Relaxed structures from a DFT study of Re on Mo's site in free-standing monolayer MoSi2N4

They can include metastable forms and reference structures, such as a clean host or a free molecule. Learned potentials proposed many of the starting structures, and made any amorphous part.

A slab (Mo35N144ReSi72, charge -2, net moment 1 μB), relaxed in r2SCAN+rVV10:
252
Lattice="17.3378 0 0 -8.6689 15.015 0 0 0 23" pbc="T T F"
N 1.444 0.834 8.026
N 4.335 0.834 8.021
N 7.224 0.834 8.019
N 10.113 0.834 8.02
N 13.003 0.834 8.021
N 15.893 0.834 8.026
N 0 3.332 8.033
N 2.89 3.337 8.021
N 5.779 3.337 8.02
N 8.669 3.337 8.019
N 11.558 3.337 8.02
N 14.448 3.337 8.021
N -1.444 5.838 8.022
N 1.444 5.838 8.022
N 4.334 5.84 8.019
N 7.224 5.839 8.019
N 10.114 5.839 8.019
N 13.003 5.839 8.02
N -2.89 8.342 8.019
N 0 8.341 8.019
N 2.889 8.342 8.019
N 5.779 8.342 8.02
N 8.669 8.342 8.02
N 11.559 8.342 8.02
N -4.336 10.845 8.022
N -1.445 10.844 8.02
N 1.445 10.844 8.02
N 4.335 10.845 8.022
N 7.224 10.844 8.021
N 10.114 10.844 8.021
N -5.783 13.349 8.033
N -2.891 13.347 8.022
N 0 13.347 8.019
N 2.891 13.347 8.022
N 5.783 13.349 8.033
N 8.669 13.347 8.026
Si 0 1.666 8.534
Si 2.893 1.67 8.532
Si 5.781 1.669 8.534
Si 8.669 1.669 8.533
Si 11.556 1.669 8.534
Si 14.445 1.67 8.532
Si -1.447 4.172 8.536
Si 1.447 4.172 8.536
Si 4.336 4.172 8.534
Si 7.225 4.171 8.533
Si 10.113 4.171 8.533
Si 13.001 4.172 8.534
Si -2.89 6.674 8.533
Si 0 6.674 8.534
Si 2.89 6.674 8.533
Si 5.779 6.673 8.533
Si 8.669 6.673 8.533
Si 11.558 6.673 8.533
Si -4.334 9.175 8.533
Si -1.445 9.176 8.532
Si 1.445 9.176 8.532
Si 4.334 9.175 8.533
Si 7.224 9.174 8.534
Si 10.114 9.174 8.534
Si -5.78 11.676 8.536
Si -2.889 11.678 8.534
Si 0 11.678 8.532
Si 2.889 11.678 8.534
Si 5.78 11.676 8.536
Si 8.669 11.675 8.532
Si -7.226 14.182 8.534
Si -4.333 14.182 8.536
Si -1.444 14.181 8.533
Si 1.444 14.181 8.533
Si 4.332 14.182 8.536
Si 7.226 14.182 8.534
N 0 1.654 10.271
N 2.891 1.669 10.259
N 5.782 1.668 10.26
N 8.669 1.67 10.259
N 11.556 1.668 10.26
N 14.447 1.669 10.259
N -1.447 4.17 10.262
N 1.446 4.17 10.262
N 4.335 4.174 10.26
N 7.224 4.171 10.259
N 10.114 4.171 10.259
N 13.002 4.174 10.26
N -2.889 6.674 10.259
N 0 6.675 10.26
N 2.889 6.674 10.259
N 5.78 6.673 10.259
N 8.669 6.673 10.259
N 11.557 6.673 10.259
N -4.334 9.176 10.259
N -1.445 9.176 10.259
N 1.445 9.176 10.259
N 4.333 9.176 10.259
N 7.222 9.174 10.26
N 10.116 9.174 10.26
N -5.781 11.678 10.262
N -2.888 11.677 10.26
N 0 11.679 10.259
N 2.888 11.677 10.26
N 5.781 11.678 10.262
N 8.669 11.677 10.259
N -7.237 14.188 10.271
N -4.335 14.183 10.262
N -1.445 14.18 10.259
N 1.445 14.18 10.259
N 4.335 14.183 10.262
N 7.236 14.188 10.271
Re 0 0 11.5
Mo 2.896 0.007 11.5
Mo 5.782 -0.001 11.5
Mo 8.669 0 11.5
Mo 11.556 -0.001 11.5
Mo 14.441 0.007 11.5
Mo 1.454 2.505 11.5
Mo 4.338 2.504 11.5
Mo 7.225 2.504 11.5
Mo 10.113 2.504 11.5
Mo 13 2.504 11.5
Mo 15.884 2.505 11.5
Mo -2.89 5.008 11.5
Mo 0 5.006 11.5
Mo 2.89 5.008 11.5
Mo 5.781 5.006 11.5
Mo 8.669 5.005 11.5
Mo 11.557 5.005 11.5
Mo -4.334 7.508 11.5
Mo -1.446 7.509 11.5
Mo 1.445 7.509 11.5
Mo 4.334 7.508 11.5
Mo 7.224 7.506 11.5
Mo 10.113 7.506 11.5
Mo -5.777 10.008 11.5
Mo -2.889 10.009 11.5
Mo 0 10.01 11.5
Mo 2.889 10.009 11.5
Mo 5.777 10.008 11.5
Mo 8.669 10.006 11.5
Mo -4.333 12.512 11.5
Mo -1.443 12.512 11.5
Mo 1.443 12.512 11.5
Mo 4.333 12.512 11.5
Mo 7.226 12.504 11.5
Mo 10.111 12.504 11.5
N 0 1.654 12.729
N 2.891 1.669 12.741
N 5.782 1.668 12.74
N 8.669 1.67 12.741
N 11.556 1.668 12.74
N 14.447 1.669 12.741
N -1.447 4.169 12.738
N 1.446 4.169 12.738
N 4.335 4.174 12.74
N 7.224 4.171 12.741
N 10.114 4.171 12.741
N 13.002 4.174 12.74
N -2.889 6.674 12.741
N 0 6.675 12.74
N 2.889 6.674 12.741
N 5.78 6.673 12.741
N 8.669 6.674 12.741
N 11.557 6.673 12.741
N -4.334 9.176 12.741
N -1.445 9.176 12.741
N 1.445 9.176 12.741
N 4.333 9.176 12.741
N 7.222 9.174 12.74
N 10.116 9.174 12.74
N -5.781 11.678 12.738
N -2.888 11.677 12.74
N 0 11.679 12.741
N 2.888 11.678 12.74
N 5.781 11.678 12.738
N 8.669 11.677 12.741
N -7.237 14.188 12.729
N -4.335 14.183 12.738
N -1.445 14.18 12.741
N 1.445 14.18 12.741
N 4.335 14.183 12.738
N 7.236 14.188 12.729
Si 0 1.667 14.466
Si 2.893 1.67 14.468
Si 5.781 1.669 14.466
Si 8.669 1.669 14.467
Si 11.556 1.669 14.466
Si 14.445 1.67 14.468
Si -1.447 4.172 14.464
Si 1.447 4.172 14.464
Si 4.336 4.172 14.466
Si 7.225 4.171 14.467
Si 10.113 4.171 14.467
Si 13.001 4.172 14.466
Si -2.89 6.674 14.467
Si 0 6.674 14.466
Si 2.89 6.674 14.467
Si 5.779 6.673 14.467
Si 8.669 6.673 14.467
Si 11.558 6.673 14.467
Si -4.334 9.175 14.467
Si -1.445 9.176 14.468
Si 1.445 9.176 14.468
Si 4.334 9.175 14.467
Si 7.224 9.174 14.466
Si 10.114 9.174 14.466
Si -5.78 11.676 14.464
Si -2.889 11.678 14.466
Si 0 11.678 14.467
Si 2.889 11.678 14.466
Si 5.78 11.676 14.464
Si 8.669 11.675 14.468
Si -7.226 14.182 14.466
Si -4.333 14.182 14.464
Si -1.444 14.181 14.467
Si 1.444 14.181 14.467
Si 4.332 14.183 14.464
Si 7.226 14.182 14.466
N 1.444 0.834 14.974
N 4.335 0.834 14.979
N 7.224 0.834 14.981
N 10.114 0.834 14.98
N 13.003 0.834 14.979
N 15.893 0.834 14.974
N 0 3.332 14.967
N 2.89 3.337 14.979
N 5.779 3.337 14.98
N 8.669 3.337 14.981
N 11.558 3.337 14.98
N 14.448 3.337 14.979
N -1.444 5.838 14.978
N 1.444 5.838 14.978
N 4.334 5.84 14.98
N 7.224 5.839 14.981
N 10.114 5.839 14.981
N 13.003 5.839 14.98
N -2.89 8.342 14.981
N 0 8.341 14.98
N 2.889 8.342 14.981
N 5.779 8.342 14.98
N 8.669 8.342 14.98
N 11.559 8.342 14.98
N -4.336 10.845 14.978
N -1.445 10.844 14.98
N 1.445 10.844 14.98
N 4.335 10.846 14.978
N 7.224 10.844 14.979
N 10.114 10.844 14.979
N -5.783 13.349 14.967
N -2.891 13.347 14.978
N 0 13.347 14.981
N 2.891 13.347 14.978
N 5.783 13.349 14.967
N 8.669 13.347 14.974

A slab (Mo35N144ReSi72, charge -2, net moment 1 μB), relaxed in r2SCAN+rVV10:
252
Lattice="17.3378 0 0 -8.6689 15.015 0 0 0 23" pbc="T T F"
N 1.445 0.834 8.028
N 4.336 0.834 8.021
N 7.225 0.834 8.019
N 10.113 0.834 8.018
N 13.002 0.834 8.023
N 15.893 0.834 8.027
N 0 3.333 8.036
N 2.89 3.338 8.022
N 5.78 3.337 8.019
N 8.669 3.337 8.018
N 11.558 3.337 8.02
N 14.447 3.338 8.022
N -1.445 5.839 8.022
N 1.444 5.839 8.021
N 4.334 5.84 8.019
N 7.224 5.839 8.018
N 10.114 5.839 8.018
N 13.003 5.84 8.019
N -2.889 8.342 8.018
N 0 8.342 8.018
N 2.889 8.342 8.018
N 5.779 8.341 8.018
N 8.669 8.341 8.019
N 11.559 8.341 8.018
N -4.335 10.845 8.021
N -1.445 10.844 8.018
N 1.445 10.844 8.018
N 4.335 10.845 8.021
N 7.224 10.843 8.022
N 10.114 10.843 8.021
N -5.782 13.348 8.034
N -2.891 13.346 8.021
N 0 13.346 8.018
N 2.89 13.347 8.021
N 5.782 13.348 8.035
N 8.669 13.346 8.026
Si 0 1.666 8.535
Si 2.893 1.67 8.532
Si 5.782 1.669 8.534
Si 8.669 1.669 8.533
Si 11.556 1.669 8.534
Si 14.444 1.67 8.532
Si -1.447 4.173 8.537
Si 1.447 4.173 8.537
Si 4.337 4.173 8.534
Si 7.225 4.171 8.533
Si 10.113 4.171 8.533
Si 13.001 4.173 8.534
Si -2.89 6.674 8.533
Si 0 6.675 8.534
Si 2.89 6.674 8.533
Si 5.78 6.673 8.533
Si 8.669 6.672 8.532
Si 11.558 6.673 8.533
Si -4.334 9.175 8.532
Si -1.445 9.176 8.532
Si 1.444 9.176 8.532
Si 4.334 9.175 8.532
Si 7.224 9.173 8.534
Si 10.114 9.173 8.533
Si -5.779 11.675 8.536
Si -2.889 11.678 8.534
Si 0 11.678 8.532
Si 2.889 11.678 8.534
Si 5.779 11.675 8.536
Si 8.669 11.674 8.532
Si -7.226 14.181 8.534
Si -4.332 14.182 8.536
Si -1.444 14.181 8.532
Si 1.444 14.181 8.532
Si 4.331 14.182 8.537
Si 7.225 14.181 8.533
N 0 1.655 10.272
N 2.892 1.669 10.259
N 5.783 1.668 10.26
N 8.669 1.67 10.259
N 11.555 1.668 10.26
N 14.446 1.67 10.26
N -1.448 4.171 10.263
N 1.446 4.17 10.263
N 4.336 4.175 10.26
N 7.224 4.171 10.259
N 10.113 4.171 10.259
N 13.001 4.175 10.26
N -2.89 6.674 10.259
N 0 6.676 10.26
N 2.889 6.674 10.259
N 5.781 6.672 10.259
N 8.669 6.673 10.258
N 11.557 6.672 10.259
N -4.334 9.176 10.258
N -1.445 9.176 10.258
N 1.445 9.176 10.258
N 4.333 9.176 10.258
N 7.222 9.172 10.259
N 10.116 9.173 10.259
N -5.781 11.676 10.262
N -2.888 11.677 10.26
N 0 11.679 10.258
N 2.888 11.677 10.26
N 5.781 11.677 10.262
N 8.669 11.675 10.259
N -7.236 14.187 10.272
N -4.334 14.182 10.262
N -1.445 14.18 10.258
N 1.444 14.18 10.259
N 4.334 14.183 10.263
N 7.236 14.188 10.271
Re -0.001 0 11.5
Mo 2.897 0.006 11.5
Mo 5.783 -0.001 11.5
Mo 8.669 0 11.5
Mo 11.555 -0.001 11.5
Mo 14.44 0.007 11.5
Mo 1.454 2.505 11.5
Mo 4.338 2.505 11.5
Mo 7.226 2.504 11.5
Mo 10.112 2.504 11.5
Mo 12.999 2.505 11.5
Mo 15.883 2.506 11.501
Mo -2.891 5.009 11.5
Mo 0 5.007 11.5
Mo 2.89 5.009 11.5
Mo 5.781 5.006 11.5
Mo 8.669 5.005 11.5
Mo 11.556 5.006 11.5
Mo -4.335 7.508 11.5
Mo -1.446 7.509 11.5
Mo 1.445 7.509 11.5
Mo 4.334 7.508 11.5
Mo 7.224 7.505 11.5
Mo 10.113 7.505 11.5
Mo -5.777 10.007 11.5
Mo -2.889 10.008 11.5
Mo 0 10.01 11.5
Mo 2.888 10.009 11.5
Mo 5.777 10.007 11.5
Mo 8.669 10.005 11.5
Mo -4.333 12.511 11.499
Mo -1.443 12.512 11.5
Mo 1.443 12.512 11.5
Mo 4.333 12.512 11.5
Mo 7.226 12.503 11.499
Mo 10.112 12.502 11.5
N -0.001 1.654 12.728
N 2.892 1.669 12.74
N 5.783 1.668 12.74
N 8.669 1.67 12.741
N 11.555 1.668 12.74
N 14.446 1.669 12.741
N -1.447 4.17 12.738
N 1.446 4.17 12.738
N 4.336 4.174 12.74
N 7.224 4.171 12.742
N 10.113 4.171 12.742
N 13.001 4.174 12.741
N -2.89 6.675 12.741
N 0 6.676 12.74
N 2.889 6.674 12.741
N 5.781 6.673 12.741
N 8.669 6.673 12.741
N 11.557 6.673 12.741
N -4.334 9.176 12.741
N -1.445 9.176 12.742
N 1.445 9.176 12.742
N 4.334 9.176 12.742
N 7.222 9.172 12.74
N 10.116 9.172 12.74
N -5.781 11.676 12.737
N -2.888 11.677 12.74
N 0 11.679 12.742
N 2.888 11.677 12.74
N 5.781 11.677 12.738
N 8.669 11.676 12.74
N -7.236 14.188 12.728
N -4.334 14.183 12.737
N -1.445 14.18 12.741
N 1.444 14.18 12.741
N 4.334 14.183 12.737
N 7.235 14.188 12.728
Si -0.001 1.667 14.466
Si 2.893 1.671 14.467
Si 5.782 1.669 14.466
Si 8.669 1.669 14.468
Si 11.556 1.669 14.466
Si 14.444 1.67 14.468
Si -1.448 4.173 14.463
Si 1.447 4.172 14.464
Si 4.337 4.173 14.466
Si 7.225 4.171 14.467
Si 10.113 4.171 14.467
Si 13.001 4.173 14.466
Si -2.891 6.674 14.467
Si 0 6.674 14.466
Si 2.89 6.674 14.467
Si 5.78 6.673 14.467
Si 8.669 6.672 14.467
Si 11.558 6.673 14.467
Si -4.334 9.175 14.467
Si -1.445 9.176 14.468
Si 1.444 9.176 14.468
Si 4.334 9.175 14.468
Si 7.224 9.173 14.466
Si 10.114 9.173 14.466
Si -5.779 11.675 14.463
Si -2.889 11.678 14.465
Si 0 11.678 14.468
Si 2.889 11.678 14.466
Si 5.779 11.676 14.464
Si 8.669 11.675 14.467
Si -7.226 14.182 14.465
Si -4.332 14.182 14.463
Si -1.444 14.181 14.467
Si 1.444 14.181 14.467
Si 4.331 14.182 14.463
Si 7.225 14.182 14.465
N 1.445 0.834 14.972
N 4.335 0.834 14.977
N 7.224 0.834 14.981
N 10.113 0.834 14.982
N 13.002 0.835 14.978
N 15.892 0.835 14.973
N -0.001 3.333 14.965
N 2.89 3.338 14.978
N 5.78 3.337 14.98
N 8.669 3.337 14.982
N 11.558 3.337 14.98
N 14.447 3.337 14.978
N -1.445 5.839 14.979
N 1.444 5.838 14.978
N 4.334 5.84 14.981
N 7.224 5.839 14.982
N 10.114 5.839 14.982
N 13.003 5.84 14.981
N -2.89 8.342 14.982
N 0 8.342 14.982
N 2.889 8.342 14.982
N 5.779 8.342 14.981
N 8.669 8.341 14.98
N 11.559 8.342 14.981
N -4.335 10.845 14.979
N -1.445 10.844 14.982
N 1.445 10.844 14.982
N 4.335 10.845 14.979
N 7.224 10.843 14.978
N 10.114 10.843 14.977
N -5.782 13.348 14.964
N -2.891 13.347 14.978
N 0 13.346 14.982
N 2.89 13.347 14.979
N 5.782 13.349 14.965
N 8.669 13.347 14.972

A slab (Mo35N144ReSi72, charge +1), relaxed in rev-vdW-DF2:
252
Lattice="17.4158 0 0 -8.7079 15.0825 0 0 0 23" pbc="T T F"
N 1.451 0.838 8.013
N 4.354 0.838 8.013
N 7.257 0.838 8.013
N 10.159 0.838 8.014
N 13.062 0.838 8.014
N 15.964 0.838 8.013
N 0 3.347 8.025
N 2.903 3.352 8.014
N 5.806 3.352 8.013
N 8.708 3.352 8.013
N 11.61 3.352 8.013
N 14.513 3.351 8.014
N -1.451 5.863 8.016
N 1.451 5.863 8.016
N 4.354 5.865 8.014
N 7.257 5.865 8.013
N 10.159 5.865 8.013
N 13.062 5.865 8.014
N -2.903 8.379 8.015
N 0 8.378 8.015
N 2.903 8.379 8.015
N 5.805 8.379 8.013
N 8.708 8.379 8.013
N 11.61 8.379 8.013
N -4.356 10.894 8.016
N -1.452 10.893 8.015
N 1.452 10.893 8.015
N 4.356 10.894 8.016
N 7.257 10.893 8.013
N 10.159 10.893 8.013
N -5.809 13.409 8.024
N -2.905 13.408 8.016
N 0 13.407 8.015
N 2.905 13.408 8.016
N 5.809 13.409 8.025
N 8.708 13.407 8.012
Si 0 1.674 8.497
Si 2.906 1.678 8.504
Si 5.808 1.677 8.507
Si 8.708 1.677 8.508
Si 11.608 1.677 8.508
Si 14.509 1.678 8.504
Si -1.454 4.19 8.51
Si 1.454 4.19 8.51
Si 4.357 4.191 8.507
Si 7.258 4.19 8.508
Si 10.158 4.19 8.508
Si 13.059 4.191 8.508
Si -2.904 6.704 8.509
Si 0 6.703 8.51
Si 2.904 6.703 8.509
Si 5.806 6.703 8.508
Si 8.708 6.702 8.508
Si 11.61 6.703 8.508
Si -4.354 9.216 8.509
Si -1.451 9.217 8.51
Si 1.451 9.217 8.51
Si 4.354 9.216 8.509
Si 7.257 9.214 8.507
Si 10.159 9.214 8.507
Si -5.806 11.728 8.51
Si -2.903 11.731 8.51
Si 0 11.731 8.51
Si 2.903 11.731 8.51
Si 5.806 11.728 8.51
Si 8.708 11.726 8.504
Si -7.258 14.246 8.497
Si -4.352 14.247 8.51
Si -1.451 14.245 8.509
Si 1.451 14.245 8.509
Si 4.352 14.247 8.51
Si 7.258 14.246 8.497
N 0 1.656 10.258
N 2.901 1.675 10.253
N 5.804 1.677 10.254
N 8.708 1.677 10.255
N 11.611 1.677 10.254
N 14.515 1.675 10.253
N -1.451 4.183 10.257
N 1.451 4.183 10.257
N 4.354 4.188 10.254
N 7.257 4.19 10.254
N 10.159 4.19 10.254
N 13.062 4.188 10.254
N -2.903 6.701 10.255
N 0 6.7 10.256
N 2.903 6.701 10.255
N 5.806 6.703 10.254
N 8.708 6.703 10.254
N 11.61 6.703 10.255
N -4.356 9.218 10.255
N -1.452 9.217 10.255
N 1.452 9.217 10.255
N 4.356 9.218 10.255
N 7.258 9.217 10.254
N 10.158 9.217 10.254
N -5.811 11.734 10.257
N -2.905 11.732 10.256
N 0 11.732 10.255
N 2.905 11.733 10.256
N 5.811 11.734 10.257
N 8.708 11.733 10.253
N -4.359 14.248 10.257
N -1.453 14.246 10.255
N 1.453 14.246 10.255
N 4.359 14.248 10.257
N -7.274 14.255 10.258
N 7.274 14.254 10.259
Re 0 0 11.5
Mo 2.899 0.003 11.5
Mo 5.804 0.002 11.5
Mo 8.708 0.001 11.5
Mo 11.612 0.002 11.5
Mo 14.517 0.003 11.5
Mo 1.452 2.509 11.5
Mo 4.355 2.514 11.5
Mo 7.257 2.514 11.5
Mo 10.159 2.514 11.5
Mo 13.061 2.514 11.5
Mo 15.964 2.509 11.5
Mo 0 5.024 11.5
Mo 2.904 5.025 11.5
Mo 5.806 5.027 11.5
Mo 8.708 5.027 11.5
Mo 11.61 5.027 11.5
Mo 14.512 5.025 11.5
Mo -4.355 7.541 11.5
Mo -1.452 7.54 11.5
Mo 1.452 7.54 11.5
Mo 4.355 7.541 11.5
Mo 7.257 7.541 11.5
Mo 10.159 7.541 11.5
Mo -2.904 10.055 11.5
Mo 0 10.055 11.5
Mo 2.904 10.055 11.5
Mo 5.808 10.055 11.5
Mo 8.708 10.054 11.5
Mo 11.608 10.055 11.5
Mo -4.357 12.571 11.5
Mo -1.452 12.57 11.5
Mo 1.452 12.57 11.5
Mo 4.357 12.571 11.5
Mo 7.261 12.57 11.5
Mo 10.155 12.57 11.5
N 0 1.656 12.742
N 2.901 1.675 12.747
N 5.804 1.677 12.746
N 8.708 1.676 12.746
N 11.611 1.677 12.746
N 14.515 1.675 12.747
N -1.451 4.183 12.744
N 1.451 4.183 12.744
N 4.354 4.188 12.746
N 7.257 4.19 12.746
N 10.159 4.19 12.746
N 13.062 4.188 12.746
N -2.903 6.701 12.745
N 0 6.7 12.745
N 2.903 6.701 12.745
N 5.806 6.703 12.746
N 8.708 6.703 12.746
N 11.61 6.703 12.746
N -4.356 9.218 12.745
N -1.452 9.217 12.745
N 1.452 9.217 12.745
N 4.356 9.218 12.745
N 7.258 9.217 12.746
N 10.158 9.217 12.746
N -5.811 11.734 12.743
N -2.905 11.732 12.744
N 0 11.732 12.745
N 2.905 11.733 12.744
N 5.811 11.734 12.743
N 8.708 11.733 12.747
N -4.36 14.248 12.743
N -1.453 14.246 12.745
N 1.453 14.246 12.745
N 4.359 14.248 12.743
N -7.273 14.254 12.741
N 7.274 14.254 12.741
Si 0 1.674 14.503
Si 2.906 1.678 14.496
Si 5.808 1.677 14.493
Si 8.708 1.677 14.492
Si 11.608 1.677 14.493
Si 14.509 1.678 14.496
Si -1.454 4.19 14.49
Si 1.454 4.19 14.49
Si 4.357 4.191 14.493
Si 7.258 4.19 14.492
Si 10.158 4.19 14.492
Si 13.059 4.191 14.493
Si -2.904 6.703 14.491
Si 0 6.703 14.49
Si 2.904 6.703 14.491
Si 5.806 6.703 14.492
Si 8.708 6.702 14.492
Si 11.61 6.703 14.492
Si -4.354 9.216 14.491
Si -1.451 9.217 14.49
Si 1.451 9.217 14.49
Si 4.354 9.216 14.491
Si 7.257 9.214 14.493
Si 10.159 9.214 14.493
Si -5.806 11.728 14.49
Si -2.903 11.731 14.49
Si 0 11.731 14.49
Si 2.903 11.731 14.49
Si 5.806 11.728 14.49
Si 8.708 11.727 14.496
Si -7.258 14.246 14.503
Si -4.352 14.247 14.49
Si -1.451 14.245 14.491
Si 1.451 14.245 14.491
Si 4.352 14.247 14.49
Si 7.258 14.246 14.503
N 1.451 0.838 14.987
N 4.354 0.838 14.986
N 7.257 0.838 14.987
N 10.159 0.838 14.987
N 13.062 0.838 14.987
N 15.964 0.838 14.988
N 0 3.347 14.976
N 2.903 3.351 14.987
N 5.806 3.352 14.987
N 8.708 3.352 14.987
N 11.61 3.352 14.988
N 14.513 3.351 14.987
N -1.451 5.863 14.984
N 1.451 5.863 14.984
N 4.354 5.865 14.987
N 7.257 5.865 14.987
N 10.159 5.865 14.987
N 13.062 5.865 14.987
N -2.903 8.379 14.985
N 0 8.378 14.985
N 2.903 8.379 14.985
N 5.805 8.379 14.986
N 8.708 8.379 14.987
N 11.61 8.379 14.986
N -4.356 10.894 14.984
N -1.452 10.893 14.985
N 1.452 10.893 14.985
N 4.356 10.894 14.984
N 7.257 10.893 14.986
N 10.159 10.893 14.986
N -5.809 13.409 14.975
N -2.905 13.408 14.984
N 0 13.407 14.985
N 2.905 13.408 14.984
N 5.809 13.409 14.975
N 8.708 13.407 14.987
